Relaxed structures from a DFT study of the reaction Si-H* + Ti(OiPr)4 → Si-Ti(OiPr)3* + iPrOH (ligand exchange on a hydrogen-ended surface) on Si0.5Ge0.5(100)-(2×1), with one H on each dimer atom

They can include metastable forms and reference structures, such as a clean host or a free molecule. Learned potentials proposed many of the starting structures, and made any amorphous part.

A slab (C12Ge28H52O4Si28Ti), relaxed in r2SCAN+rVV10 with the first 32 atoms held:
125
Lattice="11.0667 0 0 0 11.0667 0 0 0 32.5" pbc="T T F"
H 3.598 0.842 6.015
H 9.121 0.841 6.005
H 4.704 1.916 6.021
H 10.257 1.954 6.036
H 0.807 3.582 6.037
H 6.372 3.599 6.016
H 1.93 4.685 6.029
H 7.483 4.721 6.046
H 9.133 6.326 6.044
H 3.584 6.371 6
H 4.724 7.489 6.036
H 10.237 7.505 6.044
H 0.831 9.102 6.049
H 6.342 9.119 6.042
H 1.928 10.234 6.016
H 7.467 10.225 6.018
Ge 2.767 0 6.959
Ge 8.3 0 6.959
Si 0 2.767 6.959
Ge 5.533 2.767 6.959
Ge 2.767 5.533 6.959
Si 8.3 5.533 6.959
Si 0 8.3 6.959
Si 5.533 8.3 6.959
Si 1.383 1.383 8.343
Ge 6.917 1.383 8.343
Si 4.15 4.15 8.343
Ge 9.683 4.15 8.343
Si 1.383 6.917 8.343
Si 6.917 6.917 8.343
Ge 4.15 9.683 8.343
Ge 9.683 9.683 8.343
Si 2.725 2.808 9.675
Si 0.049 5.513 9.704
Ge 5.532 5.533 9.72
Ge 2.755 8.276 9.741
Si 8.259 8.303 9.688
Si 5.549 11.046 9.715
Ge 11.064 0.045 9.759
Ge 8.332 2.743 9.787
Ge 4.119 1.386 10.985
Ge 9.663 6.9 10.989
Si 1.369 4.13 11.136
Si 6.931 4.165 11.061
Si 1.395 9.7 11.051
Si 9.716 1.401 11.226
Ge 4.161 6.915 11.222
Ge 6.905 9.664 11.169
Si 2.764 11.058 12.348
Ge 5.536 2.775 12.368
Si 8.272 5.549 12.36
Ge 11.06 8.32 12.362
Si 0.038 2.766 12.578
Ge 2.731 5.489 12.623
Si 5.536 8.3 12.64
Ge 8.341 11.06 12.628
Si 1.461 1.29 13.82
Ge 9.628 4.238 13.841
Si 4.076 9.772 13.82
Ge 6.834 1.435 13.933
Si 6.98 6.837 13.86
Ge 1.289 6.984 13.941
Si 9.785 9.613 13.897
Ge 4.228 4.072 13.956
Si 4.995 0.444 15.091
Ge 3.265 2.169 15.146
Si 6.067 5.062 15.126
Si 10.508 6.054 15.125
Ge 8.801 7.795 15.107
Ge 2.263 8.889 15.119
Si 0.505 10.598 15.066
Ge 7.784 3.322 15.158
H 5.719 5.438 16.524
H 10.799 5.658 16.531
H 8.42 8.184 16.542
H 0.158 11.006 16.46
H 5.344 11.061 16.468
H 2.853 2.501 16.585
H 8.212 2.998 16.597
H 2.671 8.581 16.566
H 2.009 5.191 17.029
H 6.141 8.834 17.232
H 4.921 7.547 17.252
H 5.735 2.218 17.491
C 5.582 8.152 17.877
H 7.142 6.68 17.971
C 2.187 5.132 18.114
H 1.486 3.087 18.249
O 3.547 4.782 18.281
H 7.034 0.32 18.402
H 2.622 7.233 18.354
H 7.969 1.82 18.547
H 0.904 6.827 18.524
H 4.442 0.435 18.645
C 5.827 2.098 18.584
H 0.241 4.304 18.571
H 4.965 8.744 18.558
C 1.296 4.056 18.713
C 1.921 6.492 18.74
C 6.526 7.264 18.672
C 7.078 1.296 18.892
H 3.689 2.017 18.903
H 8.069 8.745 18.983
C 4.576 1.414 19.111
O 5.955 3.394 19.14
Ti 4.876 4.802 19.504
O 5.78 6.368 19.465
C 7.445 8.069 19.574
H 1.491 3.976 19.785
H 2.045 6.43 19.825
H 7.165 1.138 19.969
H 8.095 7.405 20.145
H 4.659 1.27 20.192
H 6.855 8.663 20.275
O 4.131 4.632 21.136
H 3.262 2.839 21.612
H 5.71 2.723 22.051
C 3.773 3.673 22.115
H 1.931 4.696 22.577
C 5.03 3.149 22.79
C 2.813 4.319 23.097
H 5.544 3.966 23.3
H 4.783 2.379 23.523
H 3.301 5.157 23.598
H 2.491 3.599 23.851

A slab (C12Ge28H52O4Si28Ti), relaxed in r2SCAN+rVV10 with the first 32 atoms held:
125
Lattice="11.0667 0 0 0 11.0667 0 0 0 32.5" pbc="T T F"
H 3.598 0.842 6.015
H 9.121 0.841 6.005
H 4.704 1.916 6.021
H 10.257 1.954 6.036
H 0.807 3.582 6.037
H 6.372 3.599 6.016
H 1.93 4.685 6.029
H 7.483 4.721 6.046
H 9.133 6.326 6.044
H 3.584 6.371 6
H 4.724 7.489 6.036
H 10.237 7.505 6.044
H 0.831 9.102 6.049
H 6.342 9.119 6.042
H 1.928 10.234 6.016
H 7.467 10.225 6.018
Ge 2.767 0 6.959
Ge 8.3 0 6.959
Si 0 2.767 6.959
Ge 5.533 2.767 6.959
Ge 2.767 5.533 6.959
Si 8.3 5.533 6.959
Si 0 8.3 6.959
Si 5.533 8.3 6.959
Si 1.383 1.383 8.343
Ge 6.917 1.383 8.343
Si 4.15 4.15 8.343
Ge 9.683 4.15 8.343
Si 1.383 6.917 8.343
Si 6.917 6.917 8.343
Ge 4.15 9.683 8.343
Ge 9.683 9.683 8.343
Si 2.723 2.808 9.674
Si 0.051 5.513 9.702
Ge 5.535 5.533 9.722
Ge 2.753 8.278 9.742
Si 8.259 8.301 9.688
Si 5.55 11.047 9.713
Ge 11.065 0.047 9.76
Ge 8.332 2.74 9.786
Ge 4.117 1.385 10.98
Ge 9.667 6.898 10.986
Si 1.368 4.131 11.136
Si 6.936 4.163 11.062
Si 1.395 9.702 11.056
Si 9.717 1.402 11.23
Ge 4.161 6.918 11.222
Ge 6.904 9.664 11.166
Ge 5.528 2.778 12.361
Si 8.29 5.537 12.36
Ge 11.05 8.326 12.363
Si 2.773 11.056 12.351
Si 0.039 2.77 12.581
Ge 2.727 5.495 12.622
Si 5.535 8.304 12.638
Ge 8.34 11.057 12.626
Si 1.465 1.292 13.811
Si 6.993 6.837 13.832
Si 4.079 9.772 13.838
Ge 6.824 1.431 13.914
Ge 9.644 4.24 13.871
Ge 1.282 6.992 13.931
Si 9.774 9.612 13.911
Ge 4.223 4.076 13.957
Si 5.003 0.449 15.106
Ge 3.265 2.166 15.145
Ge 7.774 3.308 15.142
Si 6.082 5.07 15.098
Si 10.522 6.069 15.148
Ge 8.788 7.786 15.118
Ge 2.255 8.886 15.122
Si 0.506 10.604 15.053
H 0.162 11.044 16.436
H 5.364 0.035 16.496
H 5.783 5.477 16.5
H 8.336 8.14 16.541
H 2.84 2.485 16.585
H 8.132 2.945 16.591
H 10.868 5.717 16.553
H 2.631 8.555 16.571
H 3.499 5.821 17.045
H 10.537 2.306 17.126
H 0.657 3.621 17.215
H 10.853 8.807 17.504
C 0.011 2.969 17.806
H 9.465 4.377 17.967
C 3.376 5.932 18.133
H 4.076 7.981 18.124
O 2.023 6.283 18.353
H 9.528 10.7 18.373
H 0.642 2.358 18.457
H 2.969 3.842 18.494
H 5.336 6.785 18.461
C 10.109 3.792 18.642
H 4.69 4.265 18.562
C 4.288 7.04 18.633
C 10.762 8.943 18.594
H 8.616 9.19 18.565
H 1.053 10.628 18.64
C 3.681 4.605 18.81
H 8.632 2.237 18.907
H 1.834 9.058 18.897
C 9.502 9.737 18.89
C 0.94 9.648 19.11
O 10.647 7.657 19.175
C 9.229 2.917 19.519
O 10.826 4.689 19.46
Ti 0.664 6.255 19.537
H 4.138 7.18 19.706
H 3.61 4.718 19.896
H 9.42 9.921 19.963
H 8.554 3.532 20.115
H 9.848 2.324 20.195
H 0.862 9.792 20.191
O 1.316 6.45 21.205
H 2.909 8.567 21.469
H 0.577 8.103 22.155
C 1.348 7.333 22.31
C 2.71 8.002 22.381
H 3.49 7.247 22.499
H 2.759 8.687 23.229
H 0.046 6.072 23.478
C 1.021 6.551 23.57
H 1.773 5.777 23.734
H 1.006 7.212 24.439

A slab (C12Ge28H52O4Si28Ti), relaxed in r2SCAN+rVV10 with the first 32 atoms held:
125
Lattice="11.0667 0 0 0 11.0667 0 0 0 32.5" pbc="T T F"
H 3.598 0.842 6.015
H 9.121 0.841 6.005
H 4.704 1.916 6.021
H 10.257 1.954 6.036
H 0.807 3.582 6.037
H 6.372 3.599 6.016
H 1.93 4.685 6.029
H 7.483 4.721 6.046
H 9.133 6.326 6.044
H 3.584 6.371 6
H 4.724 7.489 6.036
H 10.237 7.505 6.044
H 0.831 9.102 6.049
H 6.342 9.119 6.042
H 1.928 10.234 6.016
H 7.467 10.225 6.018
Ge 2.767 0 6.959
Ge 8.3 0 6.959
Si 0 2.767 6.959
Ge 5.533 2.767 6.959
Ge 2.767 5.533 6.959
Si 8.3 5.533 6.959
Si 0 8.3 6.959
Si 5.533 8.3 6.959
Si 1.383 1.383 8.343
Ge 6.917 1.383 8.343
Si 4.15 4.15 8.343
Ge 9.683 4.15 8.343
Si 1.383 6.917 8.343
Si 6.917 6.917 8.343
Ge 4.15 9.683 8.343
Ge 9.683 9.683 8.343
Si 2.724 2.809 9.674
Si 0.053 5.514 9.703
Ge 5.532 5.535 9.721
Ge 2.752 8.278 9.743
Si 8.26 8.301 9.689
Si 5.551 11.047 9.714
Ge 11.065 0.045 9.76
Ge 8.332 2.739 9.786
Ge 4.116 1.384 10.98
Ge 9.672 6.902 10.989
Si 1.371 4.132 11.137
Si 6.933 4.162 11.056
Si 1.394 9.701 11.059
Si 9.716 1.397 11.228
Ge 4.16 6.92 11.223
Ge 6.905 9.663 11.167
Si 8.286 5.538 12.349
Ge 5.527 2.779 12.359
Ge 11.056 8.326 12.375
Si 2.773 11.055 12.353
Si 0.041 2.765 12.574
Ge 2.726 5.5 12.626
Si 5.534 8.307 12.64
Ge 8.342 11.052 12.631
Si 1.461 1.288 13.811
Ge 9.644 4.238 13.847
Si 6.998 6.839 13.825
Si 4.074 9.771 13.843
Ge 6.821 1.429 13.91
Ge 1.291 6.997 13.95
Si 9.778 9.61 13.924
Ge 4.225 4.081 13.955
Si 4.995 0.455 15.106
Ge 3.257 2.175 15.144
Ge 7.781 3.305 15.127
Si 6.092 5.07 15.091
Si 10.521 6.057 15.132
Ge 8.792 7.777 15.121
Si 0.511 10.604 15.071
Ge 2.262 8.889 15.151
H 0.169 0.001 16.446
H 5.356 0.049 16.497
H 5.81 5.48 16.496
H 10.856 5.639 16.518
H 8.319 8.126 16.539
H 2.823 2.506 16.583
H 8.142 2.937 16.576
H 2.665 8.57 16.594
H 3.655 5.231 17.163
H 0.24 3.484 17.533
H 9.71 9.731 17.722
H 9.149 4.674 17.818
H 4.401 7.469 17.914
H 10.029 2.341 17.98
O 2.065 6.185 17.967
C 3.341 5.599 18.149
O 10.997 8.212 18.107
C 10.617 3.193 18.329
C 4.325 6.652 18.634
C 10.167 9.254 18.6
C 9.715 4.356 18.707
H 0.732 10.665 18.693
H 2.514 3.698 18.756
H 5.318 6.219 18.772
Ti 0.651 6.752 18.936
H 8.502 7.916 18.941
C 3.253 4.42 19.105
O 10.493 5.452 19.131
H 0.135 2.879 19.197
H 4.219 3.916 19.183
C 11.009 10.28 19.34
H 8.067 3.189 19.469
C 9.059 8.687 19.476
H 3.984 7.059 19.589
H 10.391 0.053 19.669
C 8.729 3.99 19.804
H 8.364 9.475 19.777
H 2.96 4.766 20.1
H 8.121 4.855 20.072
H 0.406 9.819 20.215
H 9.482 8.24 20.382
O 1.187 7.236 20.58
H 9.264 3.652 20.694
H 10.391 5.92 21.949
H 0.833 5.006 22.038
C 1.106 7.142 21.986
H 3.058 6.263 22.229
H 3.056 8.034 22.226
H 0.573 8.036 22.34
C 0.322 5.906 22.39
C 2.513 7.15 22.56
H 0.227 5.851 23.476
H 2.483 7.15 23.652

A slab (C12Ge28H52O4Si28Ti), relaxed in r2SCAN+rVV10 with the first 32 atoms held:
125
Lattice="11.0667 0 0 0 11.0667 0 0 0 32.5" pbc="T T F"
H 3.598 0.842 6.015
H 9.121 0.841 6.006
H 4.704 1.916 6.021
H 10.257 1.954 6.036
H 0.807 3.582 6.037
H 6.372 3.599 6.017
H 1.93 4.685 6.029
H 7.483 4.721 6.046
H 9.133 6.326 6.044
H 3.584 6.371 6
H 4.724 7.488 6.036
H 10.237 7.505 6.044
H 0.831 9.102 6.049
H 6.342 9.119 6.042
H 1.928 10.234 6.017
H 7.467 10.225 6.018
Ge 2.767 0 6.959
Ge 8.3 0 6.959
Si 0 2.767 6.959
Ge 5.533 2.767 6.959
Ge 2.767 5.533 6.959
Si 8.3 5.533 6.959
Si 0 8.3 6.959
Si 5.533 8.3 6.959
Si 1.383 1.383 8.343
Ge 6.917 1.383 8.343
Si 4.15 4.15 8.343
Ge 9.683 4.15 8.343
Si 1.383 6.917 8.343
Si 6.917 6.917 8.343
Ge 4.15 9.683 8.343
Ge 9.683 9.683 8.343
Si 2.725 2.809 9.674
Si 0.051 5.515 9.704
Ge 5.53 5.535 9.72
Ge 2.75 8.278 9.743
Si 8.26 8.303 9.69
Si 5.552 11.047 9.714
Ge 11.065 0.043 9.761
Ge 8.334 2.736 9.785
Ge 4.121 1.386 10.98
Ge 9.67 6.904 10.991
Si 1.369 4.132 11.136
Si 6.932 4.16 11.05
Si 1.392 9.698 11.062
Si 9.716 1.395 11.229
Ge 4.159 6.92 11.222
Ge 6.908 9.666 11.17
Si 8.279 5.537 12.342
Si 2.773 11.057 12.347
Ge 5.535 2.779 12.361
Ge 11.05 8.327 12.384
Si 0.038 2.765 12.574
Ge 2.725 5.499 12.624
Si 5.537 8.304 12.636
Ge 8.345 11.054 12.641
Si 1.46 1.285 13.807
Ge 9.636 4.241 13.838
Si 6.994 6.833 13.823
Si 4.08 9.775 13.831
Ge 6.832 1.441 13.924
Ge 4.228 4.081 13.949
Si 9.775 9.609 13.942
Ge 1.285 6.989 13.953
Si 4.999 0.458 15.098
Ge 3.257 2.178 15.134
Si 6.076 5.078 15.105
Si 10.513 6.043 15.143
Ge 8.786 7.767 15.123
Ge 2.269 8.89 15.133
Si 0.515 10.605 15.078
Ge 7.785 3.324 15.151
H 5.366 0.043 16.485
H 5.75 5.497 16.501
H 10.815 5.602 16.532
H 8.295 8.083 16.536
H 0.21 11.066 16.461
H 2.818 2.517 16.569
H 8.194 2.98 16.596
H 2.689 8.577 16.574
H 2.618 5.818 16.689
H 8.594 10.349 17.304
H 2.772 11.019 17.559
C 2.905 5.756 17.741
H 3.39 4.792 17.908
H 3.629 6.55 17.946
O 10.076 9.233 18.121
H 10.249 0.826 18.32
C 8.996 10.13 18.305
H 0.975 5.106 18.403
O 1.045 7.133 18.36
C 1.69 5.907 18.64
H 4.304 9.381 18.602
H 7.575 8.542 18.664
C 2.758 10.89 18.654
C 9.473 0.365 18.932
H 4.9 11.029 18.853
H 8.644 1.07 19.029
H 1.483 1.539 18.966
H 3.216 1.897 19.036
Ti 0.479 8.707 19.048
O 1.739 9.974 18.963
C 7.919 9.461 19.143
C 4.098 10.331 19.099
C 2.451 1.164 19.301
H 7.064 10.125 19.275
H 9.884 0.176 19.929
C 2.052 5.818 20.114
H 8.323 9.207 20.126
H 4.097 10.169 20.18
H 2.512 4.853 20.338
H 2.43 1.059 20.388
H 2.763 6.608 20.373
H 1.163 5.935 20.734
O 0.038 8.489 20.774
H 2.176 9.601 21.885
H 0.842 10.759 21.967
C 0.23 8.703 22.153
C 1.23 9.824 22.38
H 9.539 9.922 22.408
H 0.637 7.771 22.573
H 9.25 8.184 22.596
C 9.953 8.991 22.803
H 1.415 9.964 23.447
H 10.062 9.091 23.884

A slab (C9Ge28H44O3Si28Ti), relaxed in r2SCAN+rVV10 with the first 32 atoms held:
113
Lattice="11.0667 0 0 0 11.0667 0 0 0 32.5" pbc="T T F"
H 3.598 0.842 6.015
H 9.121 0.841 6.005
H 4.704 1.916 6.021
H 10.257 1.954 6.036
H 0.807 3.582 6.037
H 6.372 3.599 6.017
H 1.93 4.685 6.029
H 7.483 4.721 6.046
H 9.133 6.326 6.044
H 3.584 6.371 6
H 4.724 7.489 6.036
H 10.237 7.505 6.044
H 0.831 9.102 6.049
H 6.342 9.119 6.042
H 1.928 10.234 6.017
H 7.467 10.225 6.018
Ge 2.767 0 6.959
Ge 8.3 0 6.959
Si 0 2.767 6.959
Ge 5.533 2.767 6.959
Ge 2.767 5.533 6.959
Si 8.3 5.533 6.959
Si 0 8.3 6.959
Si 5.533 8.3 6.959
Si 1.383 1.383 8.343
Ge 6.917 1.383 8.343
Si 4.15 4.15 8.343
Ge 9.683 4.15 8.343
Si 1.383 6.917 8.343
Si 6.917 6.917 8.343
Ge 4.15 9.683 8.343
Ge 9.683 9.683 8.343
Si 2.725 2.807 9.674
Si 0.051 5.513 9.705
Ge 5.531 5.535 9.72
Ge 2.755 8.277 9.741
Si 8.259 8.303 9.688
Si 5.55 11.044 9.715
Ge 11.065 0.044 9.76
Ge 8.331 2.743 9.785
Ge 4.118 1.383 10.983
Ge 9.662 6.899 10.988
Si 1.372 4.129 11.136
Si 6.93 4.164 11.057
Si 1.397 9.699 11.055
Si 9.713 1.399 11.224
Ge 4.162 6.921 11.224
Ge 6.905 9.661 11.172
Ge 5.532 2.777 12.361
Si 8.266 5.549 12.356
Ge 11.056 8.32 12.361
Si 2.768 11.057 12.354
Si 0.034 2.766 12.572
Ge 2.739 5.488 12.622
Si 5.54 8.298 12.65
Ge 8.339 11.061 12.63
Si 1.457 1.293 13.815
Ge 9.622 4.236 13.832
Si 4.085 9.778 13.836
Ge 6.83 1.445 13.927
Si 6.967 6.813 13.864
Ge 1.289 6.979 13.931
Si 9.781 9.61 13.902
Ge 4.261 4.098 13.954
Si 4.989 0.473 15.1
Ge 3.259 2.197 15.124
Ge 7.76 3.348 15.144
Si 10.506 6.049 15.113
Ge 8.79 7.784 15.098
Ge 2.262 8.883 15.11
Si 0.506 10.597 15.063
Si 6.038 5.111 15.229
H 5.331 0.081 16.502
H 10.804 5.639 16.517
H 8.409 8.15 16.539
H 0.164 11.003 16.461
H 2.829 2.506 16.569
H 8.235 2.951 16.555
H 2.663 8.552 16.556
H 1.855 4.824 17.259
H 6.273 9.162 17.35
O 3.606 5.734 17.708
Ti 5.384 5.694 17.694
H 1.405 7.16 17.97
O 6.148 7.261 18.036
C 2.355 5.23 18.149
C 6.142 8.652 18.313
H 3.986 8.763 18.267
H 7.42 2.077 18.529
H 8.736 4.28 18.453
H 3.204 3.334 18.743
O 6.055 4.363 18.67
C 1.531 6.372 18.713
H 8.252 8.652 18.772
C 4.811 9.057 18.918
H 0.541 6.015 19.008
H 4.772 10.139 19.057
C 2.568 4.116 19.158
C 7.314 8.983 19.219
H 1.611 3.672 19.439
C 8.328 4.544 19.431
H 7.37 10.062 19.382
C 7.044 2.361 19.514
H 8.228 5.629 19.484
H 6.052 1.926 19.645
C 6.978 3.875 19.628
H 2.027 6.794 19.591
H 4.678 8.575 19.891
H 3.047 4.51 20.058
H 9.032 4.22 20.201
H 7.193 8.49 20.187
H 7.71 1.952 20.275
H 6.582 4.142 20.618

A slab (C9Ge28H44O3Si28Ti), relaxed in r2SCAN+rVV10 with the first 32 atoms held:
113
Lattice="11.0667 0 0 0 11.0667 0 0 0 32.5" pbc="T T F"
H 3.598 0.842 6.015
H 9.121 0.841 6.005
H 4.704 1.916 6.021
H 10.257 1.954 6.036
H 0.807 3.582 6.037
H 6.372 3.599 6.017
H 1.93 4.685 6.029
H 7.483 4.721 6.046
H 9.133 6.326 6.044
H 3.584 6.371 6
H 4.724 7.489 6.036
H 10.237 7.505 6.044
H 0.831 9.102 6.049
H 6.342 9.119 6.042
H 1.928 10.234 6.017
H 7.467 10.225 6.018
Ge 2.767 0 6.959
Ge 8.3 0 6.959
Si 0 2.767 6.959
Ge 5.533 2.767 6.959
Ge 2.767 5.533 6.959
Si 8.3 5.533 6.959
Si 0 8.3 6.959
Si 5.533 8.3 6.959
Si 1.383 1.383 8.343
Ge 6.917 1.383 8.343
Si 4.15 4.15 8.343
Ge 9.683 4.15 8.343
Si 1.383 6.917 8.343
Si 6.917 6.917 8.343
Ge 4.15 9.683 8.343
Ge 9.683 9.683 8.343
Si 2.724 2.806 9.675
Si 0.05 5.514 9.705
Ge 5.53 5.537 9.719
Ge 2.755 8.278 9.74
Si 8.259 8.303 9.689
Si 5.55 11.045 9.716
Ge -0.001 0.044 9.76
Ge 8.331 2.742 9.784
Ge 4.117 1.382 10.984
Ge 9.663 6.9 10.991
Si 1.371 4.129 11.136
Si 6.931 4.166 11.052
Si 1.397 9.699 11.057
Si 9.714 1.397 11.223
Ge 4.162 6.924 11.223
Ge 6.905 9.662 11.174
Ge 5.531 2.783 12.355
Si 8.266 5.547 12.356
Ge 11.055 8.323 12.366
Si 2.77 11.055 12.357
Si 0.032 2.764 12.571
Ge 2.738 5.491 12.618
Ge 8.341 11.06 12.632
Si 5.541 8.299 12.652
Si 1.454 1.291 13.813
Ge 9.62 4.233 13.833
Si 4.087 9.778 13.845
Ge 6.832 1.453 13.917
Ge 4.26 4.104 13.948
Si 6.968 6.811 13.862
Ge 1.292 6.981 13.931
Si 9.78 9.609 13.913
Si 4.991 0.488 15.089
Ge 3.256 2.203 15.112
Ge 7.754 3.35 15.148
Si 10.512 6.044 15.108
Ge 8.792 7.775 15.101
Ge 2.264 8.88 15.12
Si 0.509 10.597 15.069
Si 6.033 5.116 15.231
H 5.342 0.133 16.497
H 10.814 5.631 16.51
H 8.403 8.113 16.547
H 0.169 11.01 16.466
H 2.831 2.498 16.561
H 8.22 2.944 16.56
H 2.662 8.546 16.569
H 5.268 9.151 17.208
H 1.835 4.6 17.306
O 3.557 5.579 17.712
Ti 5.329 5.718 17.684
H 1.336 6.934 18.03
O 5.89 7.381 17.984
H 7.582 9.433 18.049
C 2.338 5.028 18.183
C 5.538 8.744 18.19
H 8.814 4.434 18.345
H 7.535 2.239 18.692
O 6.15 4.509 18.7
H 3.5 8.262 18.713
C 6.737 9.497 18.734
H 3.272 3.167 18.761
C 1.478 6.137 18.761
H 6.485 10.551 18.872
H 0.495 5.748 19.037
C 4.337 8.835 19.113
C 2.62 3.929 19.191
H 4.023 9.875 19.22
C 8.457 4.782 19.317
H 8.349 5.867 19.278
H 1.688 3.454 19.504
C 7.128 4.123 19.649
C 7.209 2.607 19.667
H 1.951 6.556 19.652
H 7.036 9.081 19.699
H 6.231 2.178 19.891
H 3.112 4.348 20.073
H 9.205 4.532 20.073
H 4.591 8.445 20.102
H 7.92 2.269 20.424
H 6.783 4.478 20.63

A slab (C9Ge28H44O3Si28Ti), relaxed in r2SCAN+rVV10 with the first 32 atoms held:
113
Lattice="11.0667 0 0 0 11.0667 0 0 0 32.5" pbc="T T F"
H 3.598 0.842 6.015
H 9.121 0.841 6.005
H 4.704 1.916 6.021
H 10.257 1.954 6.036
H 0.807 3.582 6.037
H 6.372 3.599 6.017
H 1.93 4.685 6.029
H 7.483 4.721 6.046
H 9.133 6.326 6.044
H 3.584 6.371 6
H 4.724 7.489 6.036
H 10.237 7.505 6.044
H 0.831 9.102 6.049
H 6.342 9.119 6.042
H 1.928 10.234 6.017
H 7.467 10.225 6.018
Ge 2.767 0 6.959
Ge 8.3 0 6.959
Si 0 2.767 6.959
Ge 5.533 2.767 6.959
Ge 2.767 5.533 6.959
Si 8.3 5.533 6.959
Si 0 8.3 6.959
Si 5.533 8.3 6.959
Si 1.383 1.383 8.343
Ge 6.917 1.383 8.343
Si 4.15 4.15 8.343
Ge 9.683 4.15 8.343
Si 1.383 6.917 8.343
Si 6.917 6.917 8.343
Ge 4.15 9.683 8.343
Ge 9.683 9.683 8.343
Si 2.725 2.807 9.675
Si 0.05 5.513 9.704
Ge 5.532 5.534 9.721
Ge 2.755 8.277 9.74
Si 8.259 8.303 9.689
Si 5.55 11.045 9.715
Ge 11.064 0.045 9.76
Ge 8.331 2.743 9.786
Ge 4.119 1.384 10.983
Ge 9.662 6.898 10.988
Si 1.37 4.129 11.136
Si 6.931 4.164 11.059
Si 1.396 9.7 11.053
Si 9.714 1.4 11.226
Ge 4.162 6.92 11.222
Ge 6.906 9.665 11.172
Ge 5.535 2.775 12.363
Si 8.267 5.549 12.359
Ge 11.057 8.321 12.36
Si 2.767 11.059 12.351
Si 0.033 2.767 12.576
Ge 2.737 5.487 12.62
Si 5.541 8.3 12.645
Ge 8.34 11.064 12.634
Si 1.458 1.293 13.818
Ge 9.62 4.236 13.84
Si 4.084 9.777 13.828
Ge 6.833 1.448 13.936
Ge 4.257 4.096 13.95
Si 6.968 6.819 13.861
Ge 1.29 6.98 13.93
Si 9.783 9.611 13.902
Si 4.989 0.465 15.097
Ge 3.262 2.195 15.127
Si 10.508 6.051 15.112
Ge 8.793 7.786 15.097
Ge 2.265 8.881 15.107
Si 0.509 10.595 15.063
Ge 7.753 3.358 15.158
Si 6.029 5.12 15.218
H 5.325 0.049 16.494
H 10.807 5.645 16.518
H 8.419 8.154 16.54
H 0.169 10.997 16.463
H 2.835 2.505 16.573
H 8.218 2.972 16.578
H 2.67 8.551 16.553
H 1.849 4.85 17.263
H 6.453 9.12 17.423
O 3.607 5.744 17.717
Ti 5.385 5.664 17.686
H 1.41 7.187 17.964
O 6.173 7.216 18.054
C 2.35 5.253 18.153
H 4.105 8.87 18.207
H 6.367 1.648 18.252
C 6.242 8.597 18.366
O 6.039 4.25 18.538
C 1.536 6.405 18.713
H 3.168 3.344 18.75
H 7.884 3.488 18.908
H 8.324 8.457 18.921
C 4.911 9.078 18.912
H 0.548 6.056 19.019
H 4.944 10.155 19.089
C 2.548 4.139 19.166
C 6.376 2.008 19.282
C 6.876 3.441 19.34
C 7.387 8.831 19.334
H 1.584 3.714 19.454
H 7.498 9.898 19.536
H 2.042 6.831 19.583
H 5.362 1.947 19.682
H 7.024 1.358 19.873
H 4.688 8.576 19.857
H 3.038 4.529 20.063
H 7.19 8.317 20.278
H 7.253 5.029 20.75
C 6.909 3.994 20.754
H 5.909 3.96 21.193
H 7.585 3.406 21.378

A slab (C9Ge28H44O3Si28Ti), relaxed in r2SCAN+rVV10 with the first 32 atoms held:
113
Lattice="11.0667 0 0 0 11.0667 0 0 0 32.5" pbc="T T F"
H 3.598 0.842 6.015
H 9.121 0.841 6.006
H 4.704 1.916 6.021
H 10.257 1.954 6.036
H 0.807 3.582 6.037
H 6.372 3.599 6.017
H 1.93 4.685 6.029
H 7.483 4.721 6.046
H 9.133 6.326 6.044
H 3.584 6.371 6
H 4.724 7.488 6.036
H 10.237 7.505 6.044
H 0.831 9.102 6.049
H 6.342 9.119 6.042
H 1.928 10.234 6.017
H 7.467 10.225 6.018
Ge 2.767 0 6.959
Ge 8.3 0 6.959
Si 0 2.767 6.959
Ge 5.533 2.767 6.959
Ge 2.767 5.533 6.959
Si 8.3 5.533 6.959
Si 0 8.3 6.959
Si 5.533 8.3 6.959
Si 1.383 1.383 8.343
Ge 6.917 1.383 8.343
Si 4.15 4.15 8.343
Ge 9.683 4.15 8.343
Si 1.383 6.917 8.343
Si 6.917 6.917 8.343
Ge 4.15 9.683 8.343
Ge 9.683 9.683 8.343
Si 2.725 2.808 9.674
Si 0.049 5.514 9.704
Ge 5.532 5.533 9.721
Ge 2.755 8.276 9.74
Si 8.261 8.303 9.69
Si 5.551 11.044 9.713
Ge 11.063 0.045 9.76
Ge 8.33 2.744 9.786
Ge 4.12 1.383 10.978
Ge 9.663 6.899 10.993
Si 1.369 4.131 11.136
Si 6.931 4.164 11.063
Si 1.395 9.698 11.051
Si 9.713 1.401 11.226
Ge 4.162 6.919 11.223
Ge 6.907 9.664 11.171
Si 2.766 11.06 12.343
Ge 5.535 2.768 12.362
Si 8.267 5.55 12.364
Ge 11.06 8.321 12.365
Si 0.033 2.769 12.574
Ge 2.735 5.488 12.621
Si 5.54 8.301 12.642
Ge 8.34 11.063 12.635
Si 1.46 1.293 13.809
Ge 9.622 4.238 13.843
Si 4.083 9.779 13.819
Ge 6.834 1.444 13.94
Ge 4.254 4.089 13.943
Si 6.968 6.825 13.865
Ge 1.294 6.984 13.94
Si 9.785 9.612 13.904
Si 4.989 0.458 15.096
Ge 3.263 2.187 15.122
Si 10.511 6.051 15.122
Ge 8.794 7.789 15.103
Ge 2.272 8.893 15.113
Si 0.512 10.601 15.06
Ge 7.753 3.358 15.156
Si 6.027 5.117 15.204
H 5.317 0.028 16.491
H 10.816 5.643 16.527
H 8.412 8.171 16.541
H 0.173 11.015 16.456
H 2.829 2.487 16.565
H 8.213 2.984 16.582
H 2.702 8.599 16.559
H 1.825 6.5 17.289
H 6.264 8.764 17.478
Ti 5.351 5.358 17.694
H 2.046 4.091 17.812
O 3.754 6.139 17.773
H 6.277 1.869 17.855
O 5.341 3.638 18.145
C 2.395 6.19 18.174
O 6.646 6.33 18.442
H 3.944 1.464 18.588
C 1.923 4.818 18.616
C 6.21 8.694 18.566
C 5.861 2.442 18.695
H 8.098 7.692 18.784
H 0.868 4.851 18.893
H 2.592 8.21 18.91
H 5.164 8.559 18.852
H 6.571 9.636 18.986
C 7.05 7.533 19.07
H 7.755 3.35 19.187
C 4.727 1.654 19.323
C 2.24 7.238 19.26
H 2.502 4.478 19.479
H 1.191 7.334 19.546
H 5.091 0.695 19.698
C 6.972 2.768 19.676
H 7.415 1.85 20.069
H 2.817 6.952 20.143
H 4.297 2.213 20.157
H 6.577 3.35 20.512
C 6.963 7.36 20.576
H 7.561 6.508 20.899
H 5.925 7.191 20.873
H 7.326 8.255 21.085
